Relaxed structures: Fm-3m MgO(100) on I-4 Cu2ZnGeTe4(100)

8 cells of MgO(100) on 1 of Cu2ZnGeTe4(100), with [011] along [010]; the film is strained by +1.3% and +0.8% in the plane and −0.3% along its normal. The learned potential PET-MAD placed the film on the substrate, for up to three pairs of terminations. DFT then relaxed up to 6 Å on each side of the interface, with the rest of the substrate held and the rest of the film rigid, and the same atoms of each slab alone.

The interface (16 Cu, 8 Ge, 72 Mg, 72 O, 32 Te and 8 Zn atoms), relaxed in r2SCAN+rVV10:
208
Lattice="5.9938 0 0 0 11.93 0 0 0 57.6" pbc="T T F"
Te 0.993 11.089 6.929
Te 4.999 1.145 7.134
Ge 0.539 3.12 8.357
Zn 2.905 0.108 8.583
Cu 0.443 9.621 8.851
Cu 3.014 5.899 9.363
Te 4.635 4.226 10.001
Te 1.389 7.577 10.001
Te 4.413 10.474 10.084
Te 1.523 1.527 10.249
Cu 3.034 3.007 11.639
Zn 5.919 5.911 11.561
Ge 2.985 8.943 11.631
Cu 5.96 11.893 11.554
Te 4.501 1.475 13.032
Te 1.565 4.49 13.105
Te 1.432 10.455 13.093
Te 4.489 7.44 13.165
Zn 2.997 0 14.597
Ge 0 2.983 14.597
Cu 2.997 5.965 14.597
Cu 0 8.947 14.597
Te 1.504 7.44 16.029
Te 4.429 4.49 16.09
Te 4.562 10.455 16.102
Te 1.493 1.475 16.162
Cu 0 0 17.594
Cu 2.997 2.983 17.594
Zn 0 5.965 17.594
Ge 2.997 8.947 17.594
Te 4.501 1.475 19.026
Te 1.565 4.49 19.098
Te 1.432 10.455 19.087
Te 4.489 7.44 19.159
Zn 2.997 0 20.591
Ge 0 2.983 20.591
Cu 2.997 5.965 20.591
Cu 0 8.947 20.591
Te 1.504 7.44 22.023
Te 4.429 4.49 22.084
Te 4.562 10.455 22.095
Te 1.493 1.475 22.156
Cu 0 0 23.588
Cu 2.997 2.983 23.588
Zn 0 5.965 23.588
Ge 2.997 8.947 23.588
Te 4.501 1.475 25.02
Te 1.565 4.49 25.092
Te 1.432 10.455 25.08
Te 4.489 7.44 25.153
Cu 5.874 9.049 26.515
Zn 3.056 0.008 26.636
Ge 0.032 2.925 26.592
Cu 3.035 5.922 26.585
Te 1.4 7.482 27.763
Te 4.524 4.479 28.076
Te 4.506 10.385 28.191
Te 1.51 1.438 28.289
Cu 2.529 3.545 29.245
Cu 0.759 11.049 29.152
Ge 2.379 9.268 29.421
Zn 5.885 6.255 29.492
Te 3.767 7.331 30.876
Te 1.859 5.195 30.961
O 2.582 0.458 33.977
O 5.579 0.459 33.978
Mg 1.087 1.95 34.029
Mg 4.082 1.949 34.028
O 2.59 3.433 34.006
O 5.582 3.44 33.98
Mg 1.089 4.934 34.033
Mg 4.083 4.929 34.049
O 2.583 6.428 34.034
O 5.58 6.421 33.996
Mg 1.082 7.915 34.044
Mg 4.078 7.915 34.022
O 2.576 9.41 33.983
O 5.579 9.408 33.977
Mg 1.083 10.898 34.024
Mg 4.079 10.898 34.024
Mg 2.582 0.458 36.096
Mg 5.579 0.458 36.096
O 1.083 1.947 36.102
O 4.084 1.947 36.102
Mg 2.583 3.439 36.102
Mg 5.582 3.439 36.102
O 1.082 4.929 36.109
O 4.085 4.929 36.111
Mg 2.583 6.426 36.108
Mg 5.579 6.425 36.103
O 1.08 7.92 36.108
O 4.082 7.921 36.105
Mg 2.582 9.407 36.097
Mg 5.576 9.408 36.098
O 1.082 10.899 36.099
O 4.08 10.898 36.098
O 2.582 0.458 38.187
O 5.579 0.458 38.188
Mg 1.083 1.948 38.192
Mg 4.081 1.949 38.192
O 2.582 3.439 38.19
O 5.58 3.439 38.191
Mg 1.083 4.932 38.193
Mg 4.082 4.931 38.194
O 2.582 6.425 38.191
O 5.579 6.425 38.191
Mg 1.082 7.917 38.194
Mg 4.081 7.917 38.192
O 2.582 9.408 38.189
O 5.578 9.409 38.19
Mg 1.083 10.898 38.191
Mg 4.08 10.898 38.192
Mg 2.582 0.459 40.28
Mg 5.579 0.459 40.28
O 1.084 1.95 40.28
O 4.08 1.95 40.28
Mg 2.582 3.441 40.28
Mg 5.579 3.441 40.28
O 1.084 4.933 40.28
O 4.08 4.933 40.28
Mg 2.582 6.424 40.28
Mg 5.579 6.424 40.28
O 1.084 7.915 40.28
O 4.08 7.915 40.28
Mg 2.582 9.406 40.28
Mg 5.579 9.406 40.28
O 1.084 10.898 40.28
O 4.08 10.898 40.28
O 2.582 0.459 42.365
O 5.579 0.459 42.365
Mg 1.084 1.95 42.365
Mg 4.08 1.95 42.365
O 2.582 3.441 42.365
O 5.579 3.441 42.365
Mg 1.084 4.933 42.365
Mg 4.08 4.933 42.365
O 2.582 6.424 42.365
O 5.579 6.424 42.365
Mg 1.084 7.915 42.365
Mg 4.08 7.915 42.365
O 2.582 9.406 42.365
O 5.579 9.406 42.365
Mg 1.084 10.898 42.365
Mg 4.08 10.898 42.365
Mg 2.582 0.459 44.451
Mg 5.579 0.459 44.451
O 1.084 1.95 44.451
O 4.08 1.95 44.451
Mg 2.582 3.441 44.451
Mg 5.579 3.441 44.451
O 1.084 4.933 44.451
O 4.08 4.933 44.451
Mg 2.582 6.424 44.451
Mg 5.579 6.424 44.451
O 1.084 7.915 44.451
O 4.08 7.915 44.451
Mg 2.582 9.406 44.451
Mg 5.579 9.406 44.451
O 1.084 10.898 44.451
O 4.08 10.898 44.451
O 2.58 0.458 46.522
O 5.577 0.458 46.522
Mg 1.081 1.95 46.539
Mg 4.078 1.95 46.539
O 2.58 3.441 46.522
O 5.577 3.441 46.522
Mg 1.081 4.932 46.539
Mg 4.078 4.932 46.539
O 2.58 6.423 46.522
O 5.577 6.423 46.522
Mg 1.081 7.915 46.539
Mg 4.078 7.915 46.539
O 2.58 9.406 46.522
O 5.577 9.406 46.522
Mg 1.081 10.897 46.539
Mg 4.078 10.897 46.539
Mg 2.58 0.459 48.623
Mg 5.577 0.459 48.623
O 1.081 1.95 48.605
O 4.078 1.95 48.605
Mg 2.58 3.441 48.623
Mg 5.577 3.441 48.623
O 1.081 4.932 48.605
O 4.078 4.932 48.605
Mg 2.58 6.424 48.623
Mg 5.577 6.424 48.623
O 1.081 7.915 48.605
O 4.078 7.915 48.605
Mg 2.58 9.406 48.623
Mg 5.577 9.406 48.623
O 1.081 10.897 48.605
O 4.078 10.897 48.605
O 2.58 0.459 50.719
O 5.577 0.459 50.719
Mg 1.081 1.95 50.7
Mg 4.078 1.95 50.7
O 2.58 3.441 50.719
O 5.577 3.441 50.719
Mg 1.081 4.932 50.7
Mg 4.078 4.932 50.7
O 2.58 6.424 50.719
O 5.577 6.424 50.719
Mg 1.081 7.915 50.7
Mg 4.078 7.915 50.7
O 2.58 9.406 50.719
O 5.577 9.406 50.719
Mg 1.081 10.897 50.7
Mg 4.078 10.897 50.7

The strained slab of Fm-3m MgO(100) alone (72 Mg and 72 O atoms), relaxed in r2SCAN+rVV10:
144
Lattice="5.9938 0 0 0 11.93 0 0 0 30.24" pbc="T T F"
O 2.575 0.468 6.745
O 5.572 0.468 6.745
O 2.575 3.451 6.745
O 5.572 3.45 6.745
O 2.575 6.433 6.745
O 5.572 6.433 6.745
O 2.575 9.415 6.745
O 5.572 9.415 6.745
Mg 1.076 1.959 6.787
Mg 4.073 1.959 6.787
Mg 1.076 4.942 6.787
Mg 4.073 4.942 6.787
Mg 1.076 7.924 6.787
Mg 4.073 7.924 6.787
Mg 1.076 10.907 6.787
Mg 4.073 10.907 6.787
Mg 2.575 0.468 8.853
Mg 5.572 0.468 8.853
O 1.076 1.959 8.861
O 4.073 1.959 8.861
Mg 2.575 3.451 8.853
Mg 5.572 3.45 8.853
O 1.076 4.942 8.861
O 4.073 4.942 8.861
Mg 2.575 6.433 8.853
Mg 5.572 6.433 8.853
O 1.076 7.924 8.861
O 4.073 7.924 8.861
Mg 2.575 9.415 8.853
Mg 5.572 9.415 8.853
O 1.076 10.907 8.861
O 4.073 10.907 8.861
O 2.575 0.468 10.946
O 5.572 0.468 10.946
Mg 1.076 1.959 10.947
Mg 4.073 1.959 10.947
O 2.575 3.45 10.946
O 5.572 3.45 10.946
Mg 1.076 4.942 10.947
Mg 4.073 4.942 10.947
O 2.575 6.433 10.946
O 5.572 6.433 10.946
Mg 1.076 7.924 10.947
Mg 4.073 7.924 10.947
O 2.575 9.415 10.946
O 5.572 9.415 10.946
Mg 1.076 10.907 10.947
Mg 4.073 10.907 10.947
Mg 2.575 0.468 13.035
Mg 5.572 0.468 13.035
O 1.077 1.959 13.035
O 4.074 1.959 13.035
Mg 2.575 3.45 13.035
Mg 5.572 3.45 13.035
O 1.077 4.942 13.035
O 4.074 4.942 13.035
Mg 2.575 6.433 13.035
Mg 5.572 6.433 13.035
O 1.077 7.924 13.035
O 4.074 7.924 13.035
Mg 2.575 9.415 13.035
Mg 5.572 9.415 13.035
O 1.077 10.907 13.035
O 4.074 10.907 13.035
O 2.575 0.468 15.12
O 5.572 0.468 15.12
Mg 1.077 1.959 15.12
Mg 4.074 1.959 15.12
O 2.575 3.45 15.12
O 5.572 3.45 15.12
Mg 1.077 4.942 15.12
Mg 4.074 4.942 15.12
O 2.575 6.433 15.12
O 5.572 6.433 15.12
Mg 1.077 7.924 15.12
Mg 4.074 7.924 15.12
O 2.575 9.415 15.12
O 5.572 9.415 15.12
Mg 1.077 10.907 15.12
Mg 4.074 10.907 15.12
Mg 2.575 0.468 17.206
Mg 5.572 0.468 17.206
O 1.077 1.959 17.206
O 4.074 1.959 17.206
Mg 2.575 3.45 17.206
Mg 5.572 3.45 17.206
O 1.077 4.942 17.206
O 4.074 4.942 17.206
Mg 2.575 6.433 17.206
Mg 5.572 6.433 17.206
O 1.077 7.924 17.206
O 4.074 7.924 17.206
Mg 2.575 9.415 17.206
Mg 5.572 9.415 17.206
O 1.077 10.907 17.206
O 4.074 10.907 17.206
O 2.573 0.467 19.277
O 5.57 0.467 19.277
Mg 1.074 1.959 19.294
Mg 4.071 1.959 19.294
O 2.573 3.45 19.277
O 5.57 3.45 19.277
Mg 1.074 4.941 19.294
Mg 4.071 4.941 19.294
O 2.573 6.432 19.277
O 5.57 6.432 19.277
Mg 1.074 7.924 19.294
Mg 4.071 7.924 19.294
O 2.573 9.415 19.277
O 5.57 9.415 19.277
Mg 1.074 10.906 19.294
Mg 4.071 10.906 19.294
Mg 2.573 0.468 21.378
Mg 5.57 0.468 21.378
O 1.074 1.959 21.36
O 4.071 1.959 21.36
Mg 2.573 3.451 21.378
Mg 5.57 3.451 21.378
O 1.074 4.941 21.36
O 4.071 4.941 21.36
Mg 2.573 6.433 21.378
Mg 5.57 6.433 21.378
O 1.074 7.924 21.36
O 4.071 7.924 21.36
Mg 2.573 9.415 21.378
Mg 5.57 9.415 21.378
O 1.074 10.906 21.36
O 4.071 10.906 21.36
O 2.573 0.468 23.474
O 5.57 0.468 23.474
Mg 1.074 1.959 23.455
Mg 4.071 1.959 23.455
O 2.573 3.45 23.474
O 5.57 3.45 23.474
Mg 1.074 4.941 23.455
Mg 4.071 4.941 23.455
O 2.573 6.433 23.474
O 5.57 6.433 23.474
Mg 1.074 7.924 23.455
Mg 4.071 7.924 23.455
O 2.573 9.415 23.474
O 5.57 9.415 23.474
Mg 1.074 10.906 23.455
Mg 4.071 10.906 23.455

The interface (16 Cu, 8 Ge, 72 Mg, 72 O, 32 Te and 8 Zn atoms), relaxed in r2SCAN+rVV10:
208
Lattice="5.9938 0 0 0 11.93 0 0 0 57.6" pbc="T T F"
Te 1.257 4.609 6.721
Te 4.768 1.416 6.758
Ge 0.028 3.064 8.291
Cu 2.703 5.321 8.542
Zn 3.227 0.761 8.58
Cu 0.016 8.982 9.484
Te 1.702 7.307 9.864
Te 4.277 10.586 9.928
Te 4.49 4.423 9.991
Te 1.372 1.569 10.072
Zn 0.014 5.985 11.449
Cu 5.935 11.85 11.434
Cu 2.991 2.973 11.479
Ge 2.981 8.937 11.511
Te 4.501 1.475 12.913
Te 1.565 4.49 12.985
Te 4.489 7.44 13.046
Te 1.432 10.455 12.974
Zn 2.997 0 14.478
Ge 0 2.983 14.478
Cu 2.997 5.965 14.478
Cu 0 8.947 14.478
Te 1.504 7.44 15.91
Te 1.493 1.475 16.043
Te 4.429 4.49 15.97
Te 4.562 10.455 15.982
Cu 0 0 17.475
Cu 2.997 2.983 17.475
Zn 0 5.965 17.475
Ge 2.997 8.947 17.475
Te 4.501 1.475 18.907
Te 1.565 4.49 18.979
Te 4.489 7.44 19.04
Te 1.432 10.455 18.967
Zn 2.997 0 20.472
Ge 0 2.983 20.472
Cu 2.997 5.965 20.472
Cu 0 8.947 20.472
Te 1.504 7.44 21.904
Te 1.493 1.475 22.036
Te 4.429 4.49 21.964
Te 4.562 10.455 21.976
Cu 0 0 23.468
Cu 2.997 2.983 23.468
Zn 0 5.965 23.468
Ge 2.997 8.947 23.468
Te 4.501 1.475 24.901
Te 1.565 4.49 24.973
Te 4.489 7.44 25.033
Te 1.432 10.455 24.961
Ge 0.03 2.962 26.426
Cu 0.01 8.935 26.44
Zn 2.977 0.026 26.518
Cu 3.048 5.892 26.502
Te 1.593 7.524 27.856
Te 4.513 10.361 27.939
Te 4.669 4.584 28.006
Te 1.272 1.345 28.119
Cu 2.979 2.975 28.568
Zn 5.755 6.651 29.335
Cu 0.24 11.309 29.406
Ge 2.945 9.027 29.606
Te 4.107 7.261 31.095
Te 1.902 10.794 31.108
O 2.852 0.044 34.183
O 5.847 0.042 34.168
Mg 1.351 1.528 34.215
Mg 4.349 1.528 34.209
O 2.85 3.02 34.166
O 5.847 3.021 34.166
Mg 1.353 4.511 34.214
Mg 4.347 4.511 34.214
O 2.848 5.998 34.182
O 5.849 5.997 34.165
Mg 1.352 7.498 34.214
Mg 4.356 7.506 34.216
O 2.855 8.98 34.193
O 5.849 8.984 34.206
Mg 1.346 10.461 34.2
Mg 4.353 10.472 34.207
Mg 2.85 0.035 36.28
Mg 5.848 0.035 36.279
O 1.351 1.531 36.288
O 4.35 1.531 36.287
Mg 2.851 3.019 36.28
Mg 5.847 3.019 36.28
O 1.351 4.509 36.288
O 4.35 4.51 36.287
Mg 2.851 6.004 36.282
Mg 5.848 6.003 36.282
O 1.353 7.489 36.292
O 4.351 7.489 36.294
Mg 2.851 8.986 36.283
Mg 5.849 8.986 36.285
O 1.353 10.479 36.291
O 4.349 10.479 36.291
O 2.851 0.039 38.375
O 5.848 0.038 38.375
Mg 1.352 1.528 38.374
Mg 4.349 1.528 38.373
O 2.851 3.02 38.374
O 5.847 3.02 38.374
Mg 1.352 4.51 38.374
Mg 4.349 4.511 38.374
O 2.851 6 38.376
O 5.848 6 38.376
Mg 1.353 7.493 38.375
Mg 4.349 7.493 38.375
O 2.851 8.985 38.376
O 5.848 8.985 38.377
Mg 1.353 10.477 38.374
Mg 4.349 10.477 38.374
Mg 2.851 0.037 40.463
Mg 5.848 0.037 40.463
O 1.352 1.528 40.463
O 4.349 1.528 40.463
Mg 2.851 3.02 40.463
Mg 5.848 3.02 40.463
O 1.352 4.511 40.463
O 4.349 4.511 40.463
Mg 2.851 6.002 40.463
Mg 5.848 6.002 40.463
O 1.352 7.493 40.463
O 4.349 7.493 40.463
Mg 2.851 8.985 40.463
Mg 5.848 8.985 40.463
O 1.352 10.476 40.463
O 4.349 10.476 40.463
O 2.851 0.037 42.548
O 5.848 0.037 42.548
Mg 1.352 1.528 42.548
Mg 4.349 1.528 42.548
O 2.851 3.02 42.548
O 5.848 3.02 42.548
Mg 1.352 4.511 42.548
Mg 4.349 4.511 42.548
O 2.851 6.002 42.548
O 5.848 6.002 42.548
Mg 1.352 7.493 42.548
Mg 4.349 7.493 42.548
O 2.851 8.985 42.548
O 5.848 8.985 42.548
Mg 1.352 10.476 42.548
Mg 4.349 10.476 42.548
Mg 2.851 0.037 44.634
Mg 5.848 0.037 44.634
O 1.352 1.528 44.634
O 4.349 1.528 44.634
Mg 2.851 3.02 44.634
Mg 5.848 3.02 44.634
O 1.352 4.511 44.634
O 4.349 4.511 44.634
Mg 2.851 6.002 44.634
Mg 5.848 6.002 44.634
O 1.352 7.493 44.634
O 4.349 7.493 44.634
Mg 2.851 8.985 44.634
Mg 5.848 8.985 44.634
O 1.352 10.476 44.634
O 4.349 10.476 44.634
O 2.849 0.037 46.705
O 5.846 0.037 46.705
Mg 1.35 1.528 46.722
Mg 4.347 1.528 46.722
O 2.849 3.019 46.705
O 5.846 3.019 46.705
Mg 1.35 4.511 46.722
Mg 4.347 4.511 46.722
O 2.849 6.002 46.705
O 5.846 6.002 46.705
Mg 1.35 7.493 46.722
Mg 4.347 7.493 46.722
O 2.849 8.984 46.705
O 5.846 8.984 46.705
Mg 1.35 10.476 46.722
Mg 4.347 10.476 46.722
Mg 2.849 0.037 48.806
Mg 5.845 0.037 48.806
O 1.35 1.528 48.788
O 4.346 1.528 48.788
Mg 2.849 3.02 48.806
Mg 5.845 3.02 48.806
O 1.35 4.51 48.788
O 4.346 4.51 48.788
Mg 2.849 6.002 48.806
Mg 5.845 6.002 48.806
O 1.35 7.493 48.788
O 4.346 7.493 48.788
Mg 2.849 8.985 48.806
Mg 5.845 8.985 48.806
O 1.35 10.475 48.788
O 4.346 10.475 48.788
O 2.849 0.037 50.902
O 5.846 0.037 50.902
Mg 1.35 1.528 50.883
Mg 4.347 1.528 50.883
O 2.849 3.019 50.902
O 5.846 3.019 50.902
Mg 1.35 4.511 50.883
Mg 4.347 4.511 50.883
O 2.849 6.002 50.902
O 5.846 6.002 50.902
Mg 1.35 7.493 50.883
Mg 4.347 7.493 50.883
O 2.849 8.984 50.902
O 5.846 8.984 50.902
Mg 1.35 10.476 50.883
Mg 4.347 10.476 50.883
